Relaxed structures from a DFT study of Al at the Σ5 (210)[001] symmetric tilt grain boundary in fcc Cu

They can include metastable forms and reference structures, such as a clean host or a free molecule. Learned potentials proposed many of the starting structures, and made any amorphous part.

A periodic cell (AlCu179), relaxed in r2SCAN with the first 30 atoms held:
180
Lattice="10.727 0 0 3.5757 7.9954 0 0 0 24.6857" pbc="T T T"
Cu 2.682 3.903 0
Cu 6.257 3.903 0
Cu 9.833 3.903 0
Cu 4.47 7.901 0
Cu 8.045 7.901 0
Cu 11.621 7.901 0
Cu 4.47 2.358 1.133
Cu 8.045 2.358 1.133
Cu 11.621 2.358 1.133
Cu 6.257 6.355 1.133
Cu 9.833 6.355 1.133
Cu 13.409 6.355 1.133
Cu 2.682 0.771 1.672
Cu 6.257 0.771 1.672
Cu 9.833 0.771 1.672
Cu 4.47 4.769 1.672
Cu 8.045 4.769 1.672
Cu 11.621 4.769 1.672
Cu 2.682 0.771 23.013
Cu 6.257 0.771 23.013
Cu 9.833 0.771 23.013
Cu 4.47 4.769 23.013
Cu 8.045 4.769 23.013
Cu 11.621 4.769 23.013
Cu 4.47 2.358 23.553
Cu 8.045 2.358 23.553
Cu 11.621 2.358 23.553
Cu 6.257 6.355 23.553
Cu 9.833 6.355 23.553
Cu 13.409 6.355 23.553
Cu 2.682 3.205 2.56
Cu 6.258 3.205 2.56
Cu 9.833 3.205 2.56
Cu 4.469 7.202 2.561
Cu 8.046 7.202 2.561
Cu 11.621 7.202 2.561
Cu 0.894 1.566 3.402
Cu 4.47 1.566 3.401
Cu 8.045 1.566 3.4
Cu 2.682 5.564 3.402
Cu 6.256 5.564 3.402
Cu 9.833 5.564 3.402
Cu 4.469 3.982 4.154
Cu 8.045 3.983 4.154
Cu 11.621 3.982 4.153
Cu 6.256 7.979 4.154
Cu 9.833 7.979 4.154
Cu 13.408 7.98 4.154
Cu 2.682 2.383 4.964
Cu 6.257 2.385 4.963
Cu 9.832 2.384 4.963
Cu 4.469 6.381 4.966
Cu 8.044 6.381 4.965
Cu 11.621 6.38 4.965
Cu 0.892 0.778 5.778
Cu 4.47 0.778 5.777
Cu 8.045 0.779 5.776
Cu 2.68 4.774 5.78
Cu 6.255 4.776 5.78
Cu 9.834 4.775 5.779
Cu 4.469 3.178 6.554
Cu 8.044 3.18 6.552
Cu 11.62 3.177 6.552
Cu 6.256 7.176 6.555
Cu 9.834 7.175 6.552
Cu 13.407 7.175 6.553
Cu 2.68 1.573 7.367
Cu 6.259 1.575 7.363
Cu 9.829 1.576 7.363
Cu 4.465 5.569 7.371
Cu 8.046 5.571 7.367
Cu 11.621 5.568 7.37
Cu 2.679 3.968 8.182
Cu 6.257 3.973 8.179
Cu 9.832 3.973 8.177
Cu 4.463 7.971 8.175
Cu 8.048 7.971 8.174
Cu 11.62 7.969 8.171
Cu 4.472 2.39 8.931
Cu 8.045 2.394 8.932
Cu 11.615 2.389 8.931
Cu 6.254 6.387 8.927
Cu 9.838 6.388 8.932
Cu 13.403 6.385 8.935
Cu 2.68 0.756 9.767
Cu 6.268 0.758 9.763
Cu 9.82 0.755 9.763
Cu 4.467 4.745 9.777
Cu 11.618 4.744 9.777
Cu 8.045 4.759 9.771
Cu 4.451 7.184 10.647
Cu 8.059 7.191 10.645
Cu 2.679 3.181 10.671
Cu 6.268 3.199 10.659
Cu 9.821 3.194 10.658
Cu 11.621 7.185 10.66
Cu 0.869 1.603 11.203
Cu 4.492 1.609 11.204
Cu 8.043 1.601 11.208
Cu 2.675 5.589 11.208
Cu 6.257 5.612 11.207
Cu 9.833 5.6 11.208
Cu 9.822 0.043 12.341
Al 2.682 0.084 12.342
Cu 6.265 0.051 12.342
Cu 11.608 4.048 12.342
Cu 4.479 4.053 12.342
Cu 8.045 4.057 12.342
Cu 0.868 1.607 13.481
Cu 4.493 1.615 13.482
Cu 8.044 1.605 13.476
Cu 2.675 5.593 13.476
Cu 6.259 5.617 13.479
Cu 9.834 5.605 13.476
Cu 2.678 3.184 14.012
Cu 6.268 3.204 14.025
Cu 9.821 3.198 14.025
Cu 4.45 7.187 14.036
Cu 8.061 7.196 14.04
Cu 11.621 7.189 14.023
Cu 2.679 0.76 14.917
Cu 6.269 0.762 14.921
Cu 9.819 0.759 14.921
Cu 4.467 4.749 14.906
Cu 11.618 4.748 14.908
Cu 8.047 4.763 14.914
Cu 13.402 6.389 15.75
Cu 4.472 2.395 15.754
Cu 8.044 2.399 15.752
Cu 11.614 2.393 15.754
Cu 6.254 6.393 15.757
Cu 9.838 6.394 15.752
Cu 2.679 3.97 16.5
Cu 6.257 3.977 16.504
Cu 9.832 3.976 16.508
Cu 4.462 7.974 16.51
Cu 8.049 7.975 16.51
Cu 11.621 7.972 16.514
Cu 2.68 1.576 17.318
Cu 6.259 1.579 17.322
Cu 9.829 1.579 17.322
Cu 4.465 5.572 17.313
Cu 8.046 5.576 17.317
Cu 11.621 5.571 17.315
Cu 4.469 3.181 18.131
Cu 8.044 3.184 18.132
Cu 11.62 3.18 18.133
Cu 6.255 7.18 18.13
Cu 9.834 7.178 18.133
Cu 13.407 7.177 18.132
Cu 0.892 0.779 18.908
Cu 4.47 0.78 18.907
Cu 8.045 0.78 18.91
Cu 2.68 4.775 18.904
Cu 6.256 4.778 18.904
Cu 9.834 4.777 18.906
Cu 2.682 2.384 19.721
Cu 6.257 2.386 19.722
Cu 9.832 2.385 19.723
Cu 4.469 6.381 19.718
Cu 8.044 6.382 19.72
Cu 11.621 6.381 19.721
Cu 4.469 3.983 20.531
Cu 8.045 3.984 20.531
Cu 11.621 3.983 20.532
Cu 6.257 7.981 20.531
Cu 9.833 7.981 20.532
Cu 13.408 7.981 20.532
Cu 0.894 1.566 21.284
Cu 4.47 1.565 21.284
Cu 8.045 1.566 21.285
Cu 2.683 5.562 21.283
Cu 6.258 5.563 21.283
Cu 9.833 5.563 21.284
Cu 2.682 3.204 22.125
Cu 6.257 3.205 22.125
Cu 9.833 3.205 22.126
Cu 4.47 7.202 22.124
Cu 8.045 7.202 22.125
Cu 11.621 7.202 22.125

A periodic cell (AlCu179), relaxed in r2SCAN with the first 30 atoms held:
180
Lattice="10.727 0 0 3.5757 7.9954 0 0 0 24.6857" pbc="T T T"
Cu 2.682 3.903 0
Cu 6.257 3.903 0
Cu 9.833 3.903 0
Cu 4.47 7.901 0
Cu 8.045 7.901 0
Cu 11.621 7.901 0
Cu 4.47 2.358 1.133
Cu 8.045 2.358 1.133
Cu 11.621 2.358 1.133
Cu 6.257 6.355 1.133
Cu 9.833 6.355 1.133
Cu 13.409 6.355 1.133
Cu 2.682 0.771 1.672
Cu 6.257 0.771 1.672
Cu 9.833 0.771 1.672
Cu 4.47 4.769 1.672
Cu 8.045 4.769 1.672
Cu 11.621 4.769 1.672
Cu 2.682 0.771 23.013
Cu 6.257 0.771 23.013
Cu 9.833 0.771 23.013
Cu 4.47 4.769 23.013
Cu 8.045 4.769 23.013
Cu 11.621 4.769 23.013
Cu 4.47 2.358 23.553
Cu 8.045 2.358 23.553
Cu 11.621 2.358 23.553
Cu 6.257 6.355 23.553
Cu 9.833 6.355 23.553
Cu 13.409 6.355 23.553
Cu 2.681 3.202 2.561
Cu 6.258 3.202 2.561
Cu 9.833 3.202 2.561
Cu 4.47 7.201 2.56
Cu 8.045 7.2 2.561
Cu 11.621 7.201 2.561
Cu 0.893 1.562 3.402
Cu 4.47 1.563 3.401
Cu 8.045 1.563 3.403
Cu 2.681 5.56 3.4
Cu 6.257 5.56 3.401
Cu 9.834 5.56 3.402
Cu 4.469 3.977 4.154
Cu 8.045 3.977 4.156
Cu 11.62 3.977 4.156
Cu 6.257 7.975 4.153
Cu 9.833 7.975 4.154
Cu 13.408 7.975 4.156
Cu 2.68 2.377 4.964
Cu 6.258 2.377 4.965
Cu 9.832 2.376 4.968
Cu 4.468 6.376 4.963
Cu 8.045 6.374 4.965
Cu 11.621 6.375 4.965
Cu 0.893 0.77 5.779
Cu 4.469 0.771 5.776
Cu 8.044 0.769 5.781
Cu 2.681 4.769 5.777
Cu 6.255 4.768 5.776
Cu 9.832 4.767 5.78
Cu 4.468 3.171 6.552
Cu 8.044 3.169 6.558
Cu 11.62 3.17 6.558
Cu 6.255 7.167 6.551
Cu 9.834 7.164 6.553
Cu 13.408 7.167 6.557
Cu 2.682 1.565 7.364
Cu 6.255 1.562 7.367
Cu 9.832 1.561 7.37
Cu 4.468 5.564 7.365
Cu 8.043 5.558 7.366
Cu 11.621 5.561 7.37
Cu 2.683 3.966 8.177
Cu 6.254 3.962 8.175
Cu 9.832 3.96 8.189
Cu 4.47 7.964 8.18
Cu 8.043 7.956 8.167
Cu 11.618 7.959 8.184
Cu 4.469 2.383 8.931
Cu 8.036 2.376 8.938
Cu 11.627 2.381 8.938
Cu 6.257 6.377 8.93
Cu 9.828 6.375 8.931
Cu 13.41 6.384 8.933
Cu 2.696 0.741 9.759
Cu 6.238 0.732 9.765
Cu 9.833 0.747 9.789
Cu 4.469 4.75 9.768
Cu 8.037 4.742 9.774
Cu 11.625 4.748 9.778
Cu 2.697 3.192 10.661
Cu 6.24 3.184 10.66
Cu 4.478 7.179 10.654
Cu 8.035 7.177 10.661
Cu 11.619 7.173 10.664
Al 9.832 3.157 10.775
Cu 0.943 1.573 11.209
Cu 4.465 1.59 11.209
Cu 7.996 1.568 11.209
Cu 2.693 5.605 11.209
Cu 6.249 5.594 11.21
Cu 9.826 5.604 11.21
Cu 2.689 0.044 12.347
Cu 6.242 0.044 12.346
Cu 9.838 0.07 12.34
Cu 4.469 4.053 12.344
Cu 8.008 4.067 12.361
Cu 11.656 4.073 12.359
Cu 0.9 1.624 13.476
Cu 4.467 1.609 13.476
Cu 8.038 1.618 13.475
Cu 2.691 5.62 13.477
Cu 6.246 5.615 13.48
Cu 9.831 5.615 13.478
Cu 2.69 3.206 14.027
Cu 6.246 3.201 14.028
Cu 9.831 3.207 14.005
Cu 4.468 7.211 14.023
Cu 8.041 7.194 14.028
Cu 11.622 7.202 14.011
Cu 2.681 0.767 14.91
Cu 6.255 0.763 14.907
Cu 9.831 0.771 14.905
Cu 4.468 4.769 14.915
Cu 8.038 4.766 14.911
Cu 11.625 4.77 14.909
Cu 4.468 2.404 15.749
Cu 8.043 2.406 15.745
Cu 11.619 2.409 15.746
Cu 9.833 6.401 15.749
Cu 13.408 6.406 15.75
Cu 6.253 6.404 15.752
Cu 2.682 3.985 16.506
Cu 6.255 3.984 16.507
Cu 9.832 3.985 16.497
Cu 4.467 7.985 16.503
Cu 8.044 7.981 16.504
Cu 11.62 7.982 16.5
Cu 2.68 1.585 17.313
Cu 6.257 1.584 17.312
Cu 9.832 1.586 17.311
Cu 4.468 5.584 17.317
Cu 8.044 5.583 17.314
Cu 11.621 5.583 17.314
Cu 4.469 3.188 18.13
Cu 8.045 3.189 18.127
Cu 11.619 3.189 18.127
Cu 6.256 7.187 18.131
Cu 9.833 7.186 18.129
Cu 13.407 7.187 18.129
Cu 0.893 0.786 18.903
Cu 4.469 0.786 18.903
Cu 8.045 0.785 18.902
Cu 2.681 4.783 18.905
Cu 6.257 4.784 18.905
Cu 9.832 4.783 18.902
Cu 2.681 2.389 19.718
Cu 6.258 2.389 19.718
Cu 9.833 2.389 19.718
Cu 4.468 6.388 19.72
Cu 8.045 6.387 19.719
Cu 11.621 6.387 19.719
Cu 4.469 3.987 20.53
Cu 8.045 3.987 20.529
Cu 11.621 3.987 20.529
Cu 6.257 7.985 20.53
Cu 9.833 7.985 20.529
Cu 13.408 7.985 20.53
Cu 0.894 1.568 21.283
Cu 4.47 1.568 21.282
Cu 8.046 1.568 21.282
Cu 2.682 5.566 21.284
Cu 6.258 5.566 21.283
Cu 9.834 5.566 21.282
Cu 2.682 3.206 22.124
Cu 6.258 3.206 22.124
Cu 9.833 3.207 22.124
Cu 4.47 7.204 22.124
Cu 8.045 7.204 22.124
Cu 11.621 7.204 22.124

A periodic cell (AlCu179), relaxed in r2SCAN with the first 30 atoms held:
180
Lattice="10.727 0 0 3.5757 7.9954 0 0 0 24.6857" pbc="T T T"
Cu 2.682 3.903 0
Cu 6.257 3.903 0
Cu 9.833 3.903 0
Cu 4.47 7.901 0
Cu 8.045 7.901 0
Cu 11.621 7.901 0
Cu 4.47 2.358 1.133
Cu 8.045 2.358 1.133
Cu 11.621 2.358 1.133
Cu 6.257 6.355 1.133
Cu 9.833 6.355 1.133
Cu 13.409 6.355 1.133
Cu 2.682 0.771 1.672
Cu 6.257 0.771 1.672
Cu 9.833 0.771 1.672
Cu 4.47 4.769 1.672
Cu 8.045 4.769 1.672
Cu 11.621 4.769 1.672
Cu 2.682 0.771 23.013
Cu 6.257 0.771 23.013
Cu 9.833 0.771 23.013
Cu 4.47 4.769 23.013
Cu 8.045 4.769 23.013
Cu 11.621 4.769 23.013
Cu 4.47 2.358 23.553
Cu 8.045 2.358 23.553
Cu 11.621 2.358 23.553
Cu 6.257 6.355 23.553
Cu 9.833 6.355 23.553
Cu 13.409 6.355 23.553
Cu 2.682 3.204 2.56
Cu 6.258 3.205 2.56
Cu 9.833 3.204 2.56
Cu 4.469 7.201 2.562
Cu 8.045 7.201 2.562
Cu 11.621 7.201 2.561
Cu 0.892 1.564 3.401
Cu 4.471 1.564 3.401
Cu 8.045 1.564 3.4
Cu 2.682 5.561 3.402
Cu 6.256 5.563 3.403
Cu 9.833 5.562 3.401
Cu 4.469 3.979 4.155
Cu 8.045 3.981 4.153
Cu 11.62 3.978 4.154
Cu 6.257 7.977 4.156
Cu 9.835 7.976 4.154
Cu 13.407 7.976 4.154
Cu 2.681 2.379 4.961
Cu 6.259 2.381 4.962
Cu 9.83 2.381 4.962
Cu 4.467 6.376 4.968
Cu 8.046 6.378 4.966
Cu 11.621 6.375 4.964
Cu 0.889 0.774 5.777
Cu 4.472 0.774 5.777
Cu 8.045 0.776 5.777
Cu 2.679 4.768 5.78
Cu 6.256 4.771 5.78
Cu 9.834 4.771 5.777
Cu 4.47 3.172 6.555
Cu 8.045 3.176 6.553
Cu 11.618 3.172 6.554
Cu 6.255 7.169 6.552
Cu 9.837 7.172 6.553
Cu 13.405 7.169 6.555
Cu 2.681 1.569 7.363
Cu 6.26 1.573 7.366
Cu 9.829 1.571 7.366
Cu 4.464 5.562 7.372
Cu 8.049 5.57 7.366
Cu 11.62 5.566 7.37
Cu 2.679 3.968 8.183
Cu 6.261 3.975 8.179
Cu 9.831 3.975 8.175
Cu 4.459 7.963 8.179
Cu 8.053 7.966 8.178
Cu 11.621 7.969 8.176
Cu 4.48 2.401 8.939
Cu 8.046 2.396 8.934
Cu 11.608 2.394 8.938
Cu 6.256 6.382 8.933
Cu 9.837 6.389 8.938
Cu 13.403 6.383 8.939
Al 2.682 0.754 9.805
Cu 6.268 0.761 9.774
Cu 9.82 0.754 9.776
Cu 4.465 4.758 9.785
Cu 8.05 4.766 9.774
Cu 11.617 4.75 9.777
Cu 2.68 3.196 10.691
Cu 6.271 3.214 10.659
Cu 9.82 3.201 10.656
Cu 4.448 7.185 10.693
Cu 8.069 7.192 10.69
Cu 11.617 7.194 10.665
Cu 0.859 1.616 11.225
Cu 4.505 1.624 11.225
Cu 8.042 1.612 11.214
Cu 2.663 5.6 11.216
Cu 6.263 5.619 11.212
Cu 9.844 5.599 11.216
Cu 11.61 4.047 12.349
Cu 4.477 4.065 12.343
Cu 8.047 4.061 12.345
Cu 2.683 0.071 12.364
Cu 6.269 0.058 12.354
Cu 9.819 0.057 12.354
Cu 0.888 1.605 13.491
Cu 4.474 1.608 13.489
Cu 8.044 1.609 13.481
Cu 2.679 5.602 13.48
Cu 6.259 5.606 13.479
Cu 9.832 5.604 13.481
Cu 2.682 3.193 14.017
Cu 6.259 3.197 14.021
Cu 9.829 3.194 14.025
Cu 4.466 7.191 14.015
Cu 8.047 7.194 14.018
Cu 11.619 7.191 14.028
Cu 2.681 0.761 14.915
Cu 6.26 0.762 14.915
Cu 9.828 0.76 14.915
Cu 4.469 4.758 14.908
Cu 8.044 4.76 14.911
Cu 11.62 4.755 14.911
Cu 6.256 6.397 15.748
Cu 13.408 6.396 15.749
Cu 4.47 2.401 15.755
Cu 8.044 2.4 15.753
Cu 11.619 2.4 15.756
Cu 9.832 6.396 15.751
Cu 2.681 3.978 16.503
Cu 6.257 3.98 16.504
Cu 9.832 3.98 16.506
Cu 4.467 7.976 16.503
Cu 8.046 7.976 16.503
Cu 11.62 7.976 16.508
Cu 2.682 1.58 17.318
Cu 6.257 1.58 17.318
Cu 9.832 1.58 17.318
Cu 4.469 5.577 17.314
Cu 8.044 5.578 17.315
Cu 11.621 5.577 17.315
Cu 4.469 3.185 18.131
Cu 8.044 3.185 18.131
Cu 11.62 3.185 18.132
Cu 6.257 7.182 18.128
Cu 9.833 7.181 18.13
Cu 13.409 7.181 18.13
Cu 0.894 0.782 18.905
Cu 4.47 0.782 18.905
Cu 8.045 0.782 18.906
Cu 2.682 4.779 18.904
Cu 6.257 4.78 18.905
Cu 9.832 4.78 18.905
Cu 2.682 2.387 19.72
Cu 6.257 2.386 19.72
Cu 9.832 2.387 19.72
Cu 4.47 6.384 19.719
Cu 8.044 6.384 19.72
Cu 11.621 6.383 19.72
Cu 4.47 3.985 20.531
Cu 8.045 3.985 20.531
Cu 11.621 3.985 20.531
Cu 6.258 7.983 20.53
Cu 9.833 7.982 20.531
Cu 13.409 7.982 20.531
Cu 0.894 1.567 21.283
Cu 4.47 1.566 21.283
Cu 8.045 1.566 21.284
Cu 2.682 5.564 21.283
Cu 6.258 5.564 21.283
Cu 9.833 5.564 21.284
Cu 2.682 3.205 22.124
Cu 6.258 3.205 22.124
Cu 9.833 3.205 22.125
Cu 4.47 7.204 22.125
Cu 8.045 7.203 22.125
Cu 11.621 7.203 22.125

A periodic cell (AlCu179), relaxed in r2SCAN with the first 30 atoms held:
180
Lattice="10.727 0 0 3.5757 7.9954 0 0 0 24.6857" pbc="T T T"
Cu 2.682 3.903 0
Cu 6.257 3.903 0
Cu 9.833 3.903 0
Cu 4.47 7.901 0
Cu 8.045 7.901 0
Cu 11.621 7.901 0
Cu 4.47 2.358 1.133
Cu 8.045 2.358 1.133
Cu 11.621 2.358 1.133
Cu 6.257 6.355 1.133
Cu 9.833 6.355 1.133
Cu 13.409 6.355 1.133
Cu 2.682 0.771 1.672
Cu 6.257 0.771 1.672
Cu 9.833 0.771 1.672
Cu 4.47 4.769 1.672
Cu 8.045 4.769 1.672
Cu 11.621 4.769 1.672
Cu 2.682 0.771 23.013
Cu 6.257 0.771 23.013
Cu 9.833 0.771 23.013
Cu 4.47 4.769 23.013
Cu 8.045 4.769 23.013
Cu 11.621 4.769 23.013
Cu 4.47 2.358 23.553
Cu 8.045 2.358 23.553
Cu 11.621 2.358 23.553
Cu 6.257 6.355 23.553
Cu 9.833 6.355 23.553
Cu 13.409 6.355 23.553
Cu 2.682 3.206 2.56
Cu 6.257 3.205 2.56
Cu 9.833 3.206 2.56
Cu 4.469 7.204 2.561
Cu 8.045 7.203 2.561
Cu 11.621 7.203 2.561
Cu 0.893 1.567 3.403
Cu 4.469 1.567 3.401
Cu 8.045 1.567 3.401
Cu 2.682 5.566 3.401
Cu 6.256 5.565 3.401
Cu 9.833 5.566 3.401
Cu 4.47 3.985 4.153
Cu 8.044 3.984 4.152
Cu 11.621 3.984 4.153
Cu 6.257 7.982 4.156
Cu 9.834 7.982 4.154
Cu 13.407 7.981 4.156
Cu 2.682 2.386 4.964
Cu 6.256 2.385 4.963
Cu 9.831 2.385 4.964
Cu 4.468 6.385 4.966
Cu 8.044 6.384 4.963
Cu 11.621 6.382 4.965
Cu 0.892 0.78 5.78
Cu 4.47 0.78 5.779
Cu 8.043 0.779 5.779
Cu 2.681 4.78 5.777
Cu 6.256 4.78 5.777
Cu 9.83 4.778 5.775
Cu 4.472 3.182 6.551
Cu 8.041 3.181 6.55
Cu 11.62 3.181 6.551
Cu 6.258 7.181 6.556
Cu 9.832 7.176 6.552
Cu 13.406 7.178 6.558
Cu 2.683 1.579 7.367
Cu 6.257 1.576 7.368
Cu 9.828 1.578 7.367
Cu 4.47 5.576 7.368
Cu 8.043 5.576 7.365
Cu 11.617 5.571 7.369
Cu 2.685 3.98 8.171
Cu 6.258 3.979 8.175
Cu 9.825 3.979 8.168
Cu 4.467 7.974 8.178
Cu 8.049 7.975 8.176
Cu 11.615 7.97 8.179
Cu 4.476 2.396 8.931
Cu 8.038 2.394 8.932
Cu 11.617 2.403 8.933
Cu 6.26 6.398 8.934
Cu 9.83 6.392 8.936
Cu 13.404 6.389 8.935
Cu 2.685 0.764 9.771
Cu 6.255 0.758 9.778
Cu 9.825 0.757 9.773
Cu 4.478 4.763 9.77
Cu 8.036 4.765 9.768
Cu 11.615 4.762 9.775
Cu 2.702 3.214 10.641
Cu 9.807 3.213 10.641
Cu 6.258 3.195 10.661
Cu 4.472 7.178 10.66
Cu 8.041 7.197 10.662
Cu 11.617 7.189 10.666
Al 0.891 1.615 11.241
Cu 4.469 1.611 11.212
Cu 8.042 1.604 11.212
Cu 2.681 5.606 11.211
Cu 6.263 5.603 11.213
Cu 9.823 5.61 11.212
Cu 6.254 0.048 12.344
Cu 8.042 4.046 12.343
Cu 11.617 4.036 12.344
Cu 4.472 4.055 12.341
Cu 2.686 0.035 12.356
Cu 9.828 0.032 12.354
Cu 0.893 1.574 13.528
Cu 4.473 1.589 13.481
Cu 8.039 1.585 13.481
Cu 2.677 5.583 13.478
Cu 6.259 5.588 13.481
Cu 9.831 5.583 13.477
Cu 2.683 3.175 14.024
Cu 6.256 3.179 14.019
Cu 9.828 3.173 14.025
Cu 4.467 7.167 14.036
Cu 8.048 7.175 14.023
Cu 11.615 7.171 14.02
Cu 2.695 0.741 14.929
Cu 6.256 0.744 14.916
Cu 9.816 0.74 14.929
Cu 4.469 4.74 14.91
Cu 8.044 4.741 14.91
Cu 11.617 4.738 14.911
Cu 9.831 6.378 15.749
Cu 4.471 2.385 15.753
Cu 8.04 2.384 15.752
Cu 11.619 2.39 15.772
Cu 6.259 6.38 15.752
Cu 13.403 6.378 15.751
Cu 2.683 3.965 16.506
Cu 6.256 3.966 16.506
Cu 9.829 3.964 16.508
Cu 4.468 7.965 16.505
Cu 8.051 7.96 16.513
Cu 11.613 7.958 16.512
Cu 2.684 1.569 17.322
Cu 6.257 1.568 17.32
Cu 9.828 1.568 17.322
Cu 4.469 5.566 17.315
Cu 8.045 5.564 17.317
Cu 11.618 5.562 17.317
Cu 4.471 3.175 18.132
Cu 8.042 3.173 18.133
Cu 11.62 3.175 18.139
Cu 6.257 7.172 18.13
Cu 9.832 7.167 18.135
Cu 13.407 7.17 18.129
Cu 0.893 0.773 18.906
Cu 4.471 0.773 18.909
Cu 8.043 0.771 18.909
Cu 2.683 4.77 18.906
Cu 6.257 4.771 18.906
Cu 9.831 4.769 18.907
Cu 2.683 2.379 19.723
Cu 6.256 2.379 19.723
Cu 9.831 2.379 19.723
Cu 4.47 6.377 19.719
Cu 8.043 6.376 19.721
Cu 11.621 6.374 19.721
Cu 4.47 3.979 20.532
Cu 8.044 3.979 20.532
Cu 11.621 3.979 20.534
Cu 6.257 7.977 20.53
Cu 9.833 7.975 20.533
Cu 13.408 7.976 20.53
Cu 0.894 1.563 21.285
Cu 4.47 1.562 21.285
Cu 8.045 1.562 21.285
Cu 2.684 5.56 21.284
Cu 6.257 5.561 21.284
Cu 9.833 5.56 21.284
Cu 2.682 3.203 22.125
Cu 6.257 3.203 22.126
Cu 9.833 3.203 22.125
Cu 4.47 7.201 22.124
Cu 8.045 7.2 22.125
Cu 11.621 7.2 22.125

A periodic cell (AlCu179), relaxed in r2SCAN with the first 30 atoms held:
180
Lattice="10.727 0 0 3.5757 7.9954 0 0 0 24.6857" pbc="T T T"
Cu 2.682 3.903 0
Cu 6.257 3.903 0
Cu 9.833 3.903 0
Cu 4.47 7.901 0
Cu 8.045 7.901 0
Cu 11.621 7.901 0
Cu 4.47 2.358 1.133
Cu 8.045 2.358 1.133
Cu 11.621 2.358 1.133
Cu 6.257 6.355 1.133
Cu 9.833 6.355 1.133
Cu 13.409 6.355 1.133
Cu 2.682 0.771 1.672
Cu 6.257 0.771 1.672
Cu 9.833 0.771 1.672
Cu 4.47 4.769 1.672
Cu 8.045 4.769 1.672
Cu 11.621 4.769 1.672
Cu 2.682 0.771 23.013
Cu 6.257 0.771 23.013
Cu 9.833 0.771 23.013
Cu 4.47 4.769 23.013
Cu 8.045 4.769 23.013
Cu 11.621 4.769 23.013
Cu 4.47 2.358 23.553
Cu 8.045 2.358 23.553
Cu 11.621 2.358 23.553
Cu 6.257 6.355 23.553
Cu 9.833 6.355 23.553
Cu 13.409 6.355 23.553
Cu 2.683 3.203 2.56
Cu 6.258 3.203 2.559
Cu 9.832 3.202 2.56
Cu 4.469 7.202 2.562
Cu 8.045 7.2 2.56
Cu 11.621 7.199 2.561
Cu 0.893 1.562 3.403
Cu 4.471 1.562 3.4
Cu 8.044 1.561 3.401
Cu 2.683 5.562 3.401
Cu 6.256 5.562 3.401
Cu 9.832 5.56 3.4
Cu 4.472 3.979 4.152
Cu 8.042 3.978 4.151
Cu 11.62 3.977 4.151
Cu 6.259 7.976 4.156
Cu 9.833 7.972 4.152
Cu 13.406 7.974 4.157
Cu 2.686 2.379 4.962
Cu 6.257 2.378 4.963
Cu 9.827 2.378 4.963
Cu 4.471 6.376 4.966
Cu 8.045 6.375 4.963
Cu 11.618 6.371 4.965
Cu 0.892 0.769 5.777
Cu 4.476 0.771 5.775
Cu 8.038 0.767 5.777
Cu 2.684 4.77 5.776
Cu 6.258 4.771 5.778
Cu 9.827 4.769 5.774
Cu 11.62 3.174 6.547
Cu 4.474 3.173 6.553
Cu 8.04 3.172 6.553
Cu 6.262 7.171 6.554
Cu 9.831 7.167 6.556
Cu 13.404 7.165 6.556
Cu 2.693 1.566 7.362
Cu 6.257 1.568 7.371
Cu 9.82 1.561 7.363
Cu 4.475 5.567 7.368
Cu 8.042 5.568 7.368
Cu 11.617 5.567 7.37
Cu 2.693 3.98 8.179
Cu 6.259 3.972 8.182
Cu 9.819 3.977 8.178
Cu 4.471 7.956 8.179
Cu 8.048 7.967 8.181
Cu 11.615 7.962 8.184
Cu 4.474 2.393 8.94
Cu 8.04 2.388 8.94
Al 11.62 2.391 8.946
Cu 6.262 6.386 8.938
Cu 9.827 6.389 8.941
Cu 13.409 6.388 8.937
Cu 2.693 0.746 9.784
Cu 9.823 0.742 9.787
Cu 6.255 0.754 9.781
Cu 4.472 4.759 9.782
Cu 8.044 4.753 9.781
Cu 11.619 4.769 9.784
Cu 2.687 3.197 10.689
Cu 6.257 3.194 10.666
Cu 9.829 3.191 10.69
Cu 4.475 7.183 10.678
Cu 8.048 7.19 10.674
Cu 11.613 7.19 10.677
Cu 0.896 1.583 11.232
Cu 4.476 1.605 11.216
Cu 8.036 1.604 11.216
Cu 2.683 5.61 11.213
Cu 6.263 5.603 11.214
Cu 9.826 5.602 11.216
Cu 4.476 4.062 12.347
Cu 2.689 0.061 12.353
Cu 6.254 0.057 12.35
Cu 9.827 0.06 12.351
Cu 8.038 4.057 12.35
Cu 11.62 4.062 12.355
Cu 0.893 1.613 13.495
Cu 4.471 1.613 13.481
Cu 8.043 1.61 13.481
Cu 2.682 5.609 13.478
Cu 6.257 5.611 13.48
Cu 9.83 5.606 13.481
Cu 2.684 3.199 14.019
Cu 6.257 3.199 14.025
Cu 9.829 3.198 14.021
Cu 4.469 7.198 14.019
Cu 8.046 7.196 14.025
Cu 11.618 7.194 14.022
Cu 2.684 0.764 14.912
Cu 6.257 0.763 14.911
Cu 9.829 0.762 14.912
Cu 4.469 4.763 14.91
Cu 8.043 4.762 14.912
Cu 11.62 4.761 14.911
Cu 13.408 6.399 15.749
Cu 4.469 2.402 15.751
Cu 8.043 2.402 15.752
Cu 11.62 2.404 15.757
Cu 6.256 6.4 15.751
Cu 9.832 6.398 15.751
Cu 2.682 3.981 16.504
Cu 6.256 3.982 16.506
Cu 9.831 3.982 16.504
Cu 4.468 7.979 16.503
Cu 8.046 7.979 16.506
Cu 11.619 7.978 16.505
Cu 2.682 1.582 17.317
Cu 6.257 1.582 17.316
Cu 9.832 1.582 17.317
Cu 4.469 5.58 17.315
Cu 8.044 5.58 17.316
Cu 11.621 5.579 17.316
Cu 4.469 3.186 18.13
Cu 8.044 3.186 18.131
Cu 11.62 3.187 18.132
Cu 6.257 7.184 18.13
Cu 9.832 7.183 18.131
Cu 13.408 7.183 18.129
Cu 0.894 0.783 18.905
Cu 4.469 0.783 18.906
Cu 8.044 0.783 18.905
Cu 2.682 4.781 18.904
Cu 6.257 4.781 18.905
Cu 9.832 4.781 18.905
Cu 2.682 2.387 19.72
Cu 6.257 2.387 19.72
Cu 9.833 2.388 19.72
Cu 4.469 6.385 19.719
Cu 8.044 6.385 19.72
Cu 11.621 6.385 19.72
Cu 4.47 3.985 20.531
Cu 8.045 3.986 20.531
Cu 11.621 3.986 20.531
Cu 6.258 7.983 20.53
Cu 9.833 7.982 20.531
Cu 13.409 7.983 20.53
Cu 0.894 1.567 21.284
Cu 4.47 1.567 21.284
Cu 8.045 1.567 21.284
Cu 2.683 5.565 21.283
Cu 6.257 5.565 21.283
Cu 9.833 5.565 21.283
Cu 2.682 3.205 22.124
Cu 6.258 3.206 22.124
Cu 9.833 3.206 22.125
Cu 4.47 7.204 22.124
Cu 8.045 7.203 22.125
Cu 11.621 7.203 22.125
